Relaxed structures: I41/amd Mo2N(001) on Pm-3m NdB6(111)

5 cells of Mo2N(001) on 3 of NdB6(111), with [110] along [10-1]; the film is strained by +0.7% and −3.1% in the plane and +2.9% along its normal. The learned potential PET-MAD placed the film on the substrate, for up to three pairs of terminations. DFT then relaxed up to 6 Å on each side of the interface, with the rest of the substrate held and the rest of the film rigid, and the same atoms of each slab alone.

The interface (90 B, 60 Mo, 30 N and 15 Nd atoms), relaxed in r2SCAN+rVV10:
195
Lattice="5.8326 0 0 -2.9163 15.1534 0 0 0 35.84" pbc="T T F"
B 0.806 0.465 6.505
B 5.028 0.463 6.511
B 2.919 4.123 6.507
B 2.112 5.514 6.511
B 3.723 5.516 6.505
B 0.003 9.175 6.507
B -0.804 10.566 6.511
B 0.806 10.567 6.505
B 2.919 14.226 6.507
Nd -0.007 3.367 6.92
Nd 2.909 8.418 6.92
Nd -0.007 13.469 6.92
B 2.059 1.19 7.25
B 2.917 2.673 7.246
B -0.858 6.241 7.25
B 0 7.724 7.246
B 2.059 11.292 7.25
B 2.917 12.775 7.246
B 3.775 1.189 7.251
B 0.859 6.24 7.251
B -2.057 11.292 7.251
B 2.916 0.687 8.732
B 2.05 2.186 8.729
B 3.78 2.185 8.73
B -0.001 5.738 8.732
B -0.867 7.237 8.729
B 0.864 7.236 8.73
B 2.916 10.789 8.732
B -2.053 12.287 8.73
B 2.05 12.288 8.729
Nd 2.919 5.046 9.284
Nd 0.002 10.098 9.284
Nd -2.914 15.149 9.284
B 0.876 2.863 9.708
B 4.954 2.863 9.71
B -0.003 4.383 9.711
B 2.037 7.915 9.71
B 3.792 7.914 9.708
B 2.913 9.434 9.711
B -0.879 12.966 9.71
B 0.876 12.966 9.708
B -0.003 14.485 9.711
B 0.001 2.361 11.152
B 0.872 3.872 11.151
B 4.959 3.873 11.152
B 2.917 7.412 11.152
B 2.043 8.924 11.152
B 3.789 8.923 11.151
B 0.001 12.463 11.152
B -0.874 13.975 11.152
B 0.872 13.974 11.151
Nd 2.916 1.684 11.671
Nd 0 6.735 11.671
Nd 2.916 11.786 11.671
B -0.002 1.031 12.118
B 2.031 4.554 12.144
B 3.8 4.554 12.141
B -0.872 9.569 12.099
B 0.871 9.57 12.102
B -0.001 11.089 12.079
B -2.04 14.67 12.094
B 2.038 14.67 12.093
B 2.915 6.074 12.153
B 0.877 0.5 13.543
B 4.948 0.498 13.543
B -0.003 9.063 13.548
B -0.879 10.593 13.5
B 0.869 10.594 13.505
B 2.914 14.143 13.483
B 2.922 4.013 13.558
B 2.033 5.553 13.604
B 3.801 5.553 13.599
Nd 0.001 13.429 14.016
Nd 0 3.338 14.214
Nd 2.905 8.423 14.207
B -2.052 11.286 14.412
B 2.04 11.287 14.421
B 2.913 12.789 14.387
B 2.921 2.654 14.517
B 2.033 1.138 14.551
B 3.792 1.131 14.555
B -0.887 6.231 14.636
B 0.893 6.231 14.648
B -0.003 7.743 14.579
B -2.043 12.328 15.826
B 2.04 12.334 15.831
B 2.915 10.836 15.87
B 2.898 0.644 16.03
B 2.03 2.185 15.977
B 3.794 2.166 15.993
B -0.01 5.721 16.101
B -0.898 7.31 16.075
B 0.886 7.32 16.083
Nd -0.021 10.202 16.179
Nd 2.939 4.992 16.29
Nd 2.916 15.075 16.251
B -0.825 12.955 16.723
B 0.832 12.974 16.734
B 2.938 9.592 16.938
B 4.939 2.826 17.009
B 0.897 2.855 16.989
B 2.046 8.144 17.004
B 3.764 8.124 16.977
B -0.019 4.326 17.112
B -0.028 14.457 17.111
N 2.93 5.574 18.725
N -0.007 14.817 18.672
N -0.017 8.627 18.827
N 2.902 11.707 18.847
Mo 4.394 7.079 18.925
Mo 1.57 10 18.913
Mo 1.428 13.169 18.933
Mo -1.495 13.27 18.878
Mo 4.329 1.2 18.993
Mo 1.411 4.109 19
Mo 1.464 7.102 18.965
Mo -1.565 10.039 18.977
Mo 1.398 1.187 19.058
Mo 4.432 4.058 19.075
N 0.002 2.603 19.303
Mo 0.003 11.692 20.643
Mo 2.899 8.608 20.702
Mo 2.891 14.7 20.705
Mo 2.877 2.555 20.787
Mo 0.007 5.618 20.781
Mo 2.898 5.582 20.838
Mo -0.027 14.685 20.814
Mo 0.024 8.631 20.899
Mo 2.9 11.676 20.927
N 4.35 7.115 21.024
N 1.425 10.174 21.05
N 4.347 1.019 21.071
N 1.454 4.093 21.107
N -1.467 13.174 21.055
Mo -0.025 2.559 21.252
N 2.906 8.644 22.849
N -0.014 11.663 22.822
N 2.891 14.662 22.844
N 2.899 2.558 22.898
N -0.008 5.621 22.875
Mo 1.411 1.038 23.01
Mo 4.371 4.096 23.007
Mo 1.445 7.137 23.01
Mo -1.47 10.167 22.991
Mo 1.439 13.158 22.986
Mo 4.359 7.123 23.145
Mo 1.446 10.156 23.146
Mo -1.481 13.158 23.148
Mo 4.356 1.041 23.169
Mo 1.441 4.08 23.181
Mo -0.015 2.567 24.874
Mo 2.901 5.597 24.874
Mo -0.015 8.628 24.874
Mo 2.901 11.659 24.874
Mo -0.015 14.689 24.874
Mo 2.912 2.555 24.966
Mo -0.004 5.586 24.966
Mo 2.912 8.616 24.966
Mo -0.004 11.647 24.966
Mo 2.912 14.678 24.966
N 1.44 1.048 25.126
N 4.356 4.079 25.126
N 1.44 7.109 25.126
N -1.476 10.14 25.126
N 1.44 13.171 25.126
N -0.028 2.567 26.973
N 2.889 5.597 26.973
N -0.028 8.628 26.973
N 2.889 11.659 26.973
N -0.028 14.689 26.973
Mo 4.33 1.075 27.11
Mo 1.414 4.105 27.11
Mo 4.33 7.136 27.11
Mo 1.414 10.167 27.11
Mo -1.503 13.197 27.11
Mo 1.447 1.046 27.243
Mo 4.364 4.077 27.243
Mo 1.448 7.107 27.243
Mo -1.469 10.138 27.243
Mo 1.448 13.169 27.243
Mo 0.064 2.507 28.988
Mo 2.889 2.592 28.96
Mo 2.981 5.538 28.988
Mo -0.028 5.623 28.96
Mo 0.064 8.568 28.988
Mo 2.889 8.654 28.96
Mo 2.981 11.599 28.988
Mo -0.028 11.684 28.96
Mo 0.064 14.63 28.988
Mo 2.889 14.715 28.96
N 4.332 1.093 29.302
N 1.415 4.124 29.302
N 4.332 7.154 29.302
N 1.415 10.185 29.302
N -1.501 13.216 29.302

The strained slab of I41/amd Mo2N(001) alone (60 Mo and 30 N atoms), relaxed in r2SCAN+rVV10:
90
Lattice="5.8326 0 0 -2.9163 15.1534 0 0 0 24" pbc="T T F"
N 0.015 2.582 6.677
N 2.932 5.613 6.677
N 0.016 8.643 6.677
N 2.932 11.674 6.677
N 0.015 14.704 6.677
Mo 4.387 1.069 6.99
Mo 1.471 4.1 6.99
Mo 4.388 7.131 6.99
Mo 1.471 10.161 6.99
Mo -1.446 13.192 6.99
Mo 1.472 1.066 7.064
Mo 4.388 4.096 7.064
Mo 1.472 7.127 7.064
Mo -1.444 10.158 7.064
Mo 1.472 13.188 7.064
Mo 2.932 2.582 8.712
Mo 0.016 5.613 8.712
Mo 2.933 8.644 8.712
Mo 0.016 11.674 8.712
Mo 2.933 14.705 8.712
Mo 0.013 2.578 8.868
Mo 2.929 5.608 8.868
Mo 0.013 8.639 8.868
Mo 2.929 11.67 8.868
Mo 0.013 14.701 8.868
N 4.386 1.062 9.022
N 1.47 4.093 9.022
N 4.386 7.124 9.022
N 1.47 10.154 9.022
N -1.446 13.185 9.022
N 2.931 2.577 10.853
N 0.015 5.608 10.853
N 2.931 8.638 10.853
N 0.015 11.669 10.853
N 2.931 14.7 10.853
Mo 1.467 1.068 11.002
Mo 4.383 4.099 11.002
Mo 1.467 7.13 11.002
Mo -1.45 10.16 11.002
Mo 1.467 13.191 11.002
Mo 4.386 1.058 11.158
Mo 1.469 4.089 11.158
Mo 4.386 7.12 11.158
Mo 1.469 10.15 11.158
Mo -1.447 13.181 11.158
Mo 0.012 2.577 12.868
Mo 2.928 5.608 12.868
Mo 0.012 8.639 12.868
Mo 2.928 11.669 12.868
Mo 0.012 14.7 12.868
Mo 2.939 2.566 12.96
Mo 0.023 5.596 12.96
Mo 2.939 8.627 12.96
Mo 0.023 11.658 12.96
Mo 2.939 14.688 12.96
N 1.467 1.059 13.12
N 4.383 4.089 13.12
N 1.467 7.12 13.12
N -1.449 10.151 13.12
N 1.467 13.182 13.12
N -0.001 2.577 14.967
N 2.916 5.608 14.967
N -0.001 8.639 14.967
N 2.916 11.669 14.967
N -0.001 14.7 14.967
Mo 4.357 1.085 15.105
Mo 1.441 4.116 15.105
Mo 4.357 7.147 15.105
Mo 1.441 10.177 15.105
Mo -1.475 13.208 15.105
Mo 1.475 1.056 15.237
Mo 4.391 4.087 15.237
Mo 1.475 7.118 15.237
Mo -1.442 10.149 15.237
Mo 1.475 13.179 15.237
Mo 0.091 2.518 16.982
Mo 2.916 2.603 16.954
Mo 3.008 5.548 16.982
Mo 0 5.634 16.954
Mo 0.091 8.579 16.982
Mo 2.916 8.664 16.954
Mo 3.008 11.61 16.982
Mo 0 11.695 16.954
Mo 0.091 14.641 16.982
Mo 2.916 14.726 16.954
N 4.359 1.104 17.297
N 1.443 4.134 17.297
N 4.359 7.165 17.297
N 1.443 10.196 17.297
N -1.474 13.226 17.297
